Relaxed point defects in Nb5B6 (Cmmm)

Each is one defect in a periodic cell, named by the atoms that it adds and removes. Nearby atoms may have rearranged, and its site needn't be the most stable one. Unless it was free, the lattice is the bulk crystal's, which may come from another functional.

C in place of one B atom (B53CNb45), relaxed in r2SCAN:
99
Lattice="9.4618 0 0 0 0 -9.9161 -4.7309 11.4011 0" pbc="T T T"
B 1.58 0.905 -8.263
B 4.733 0.904 -8.263
B 7.887 0.905 -8.263
B 0.003 1.867 -8.261
B 3.156 1.864 -8.263
B 6.311 1.864 -8.263
Nb 0.002 4.442 -8.269
Nb 3.155 4.433 -8.263
Nb 6.312 4.433 -8.263
Nb -1.561 6.964 -8.277
Nb 1.566 6.964 -8.278
Nb 4.733 6.973 -8.263
B -1.574 9.539 -8.263
B 1.579 9.539 -8.263
B 4.733 9.541 -8.263
B -3.151 10.499 -8.263
B 0.003 10.497 -8.266
B 3.156 10.499 -8.263
Nb 0.003 0.002 -6.61
Nb 3.156 0.001 -6.611
Nb 6.31 0.001 -6.611
Nb 1.579 2.607 -6.611
Nb 4.734 2.606 -6.611
Nb 7.888 2.607 -6.611
B -1.574 5.187 -6.609
B 1.579 5.187 -6.609
B 4.733 5.188 -6.612
B 0.003 6.216 -6.605
B 3.153 6.221 -6.614
B 6.313 6.221 -6.614
Nb -3.151 8.799 -6.611
Nb 0.003 8.797 -6.61
Nb 3.156 8.799 -6.611
B 1.58 0.906 -4.957
B 4.733 0.905 -4.957
B 7.887 0.906 -4.957
B 0.003 1.863 -4.957
B 3.157 1.864 -4.957
B 6.31 1.864 -4.957
Nb 0.002 4.431 -4.957
Nb 3.156 4.435 -4.957
Nb 6.311 4.435 -4.957
Nb -1.574 6.973 -4.957
Nb 1.579 6.973 -4.957
Nb 4.733 6.973 -4.957
B -1.574 9.54 -4.957
B 1.579 9.54 -4.957
B 4.733 9.543 -4.957
B -3.152 10.499 -4.957
B 0.003 10.499 -4.957
B 3.157 10.499 -4.957
Nb 0.003 0.002 -3.305
Nb 3.156 0.001 -3.303
Nb 6.31 0.001 -3.303
Nb 1.579 2.607 -3.303
Nb 4.733 2.606 -3.303
Nb 7.888 2.607 -3.303
B -1.574 5.187 -3.306
B 1.579 5.187 -3.305
B 4.733 5.188 -3.302
B 0.003 6.216 -3.31
B 3.153 6.221 -3.301
B 6.313 6.221 -3.301
Nb -3.151 8.799 -3.304
Nb 0.003 8.797 -3.304
Nb 3.156 8.799 -3.304
B 1.58 0.905 -1.651
B 4.733 0.904 -1.651
B 7.887 0.905 -1.651
B 0.003 1.867 -1.653
B 3.156 1.864 -1.651
B 6.311 1.864 -1.651
Nb 3.155 4.433 -1.651
Nb 6.312 4.433 -1.651
Nb 4.733 6.973 -1.651
B -1.574 9.539 -1.651
B 1.579 9.539 -1.651
B 4.733 9.541 -1.651
B -3.151 10.499 -1.651
B 3.156 10.499 -1.651
Nb 0.002 4.442 -1.645
Nb -1.561 6.964 -1.637
Nb 1.566 6.964 -1.637
B 0.003 10.497 -1.649
Nb 0.003 0.002 0.001
Nb 3.158 -0.001 0.001
Nb 6.309 -0.001 0.001
Nb 1.578 2.608 0.001
Nb 4.733 2.605 0.001
Nb 7.889 2.608 0.001
B -1.57 5.179 0.001
B 1.575 5.179 0.001
B 4.733 5.184 0.001
C 0.002 6.218 0.001
B 3.154 6.219 0.001
B 6.313 6.219 0.001
Nb -3.151 8.797 0.001
Nb 0.003 8.788 0.001
Nb 3.156 8.797 0.001
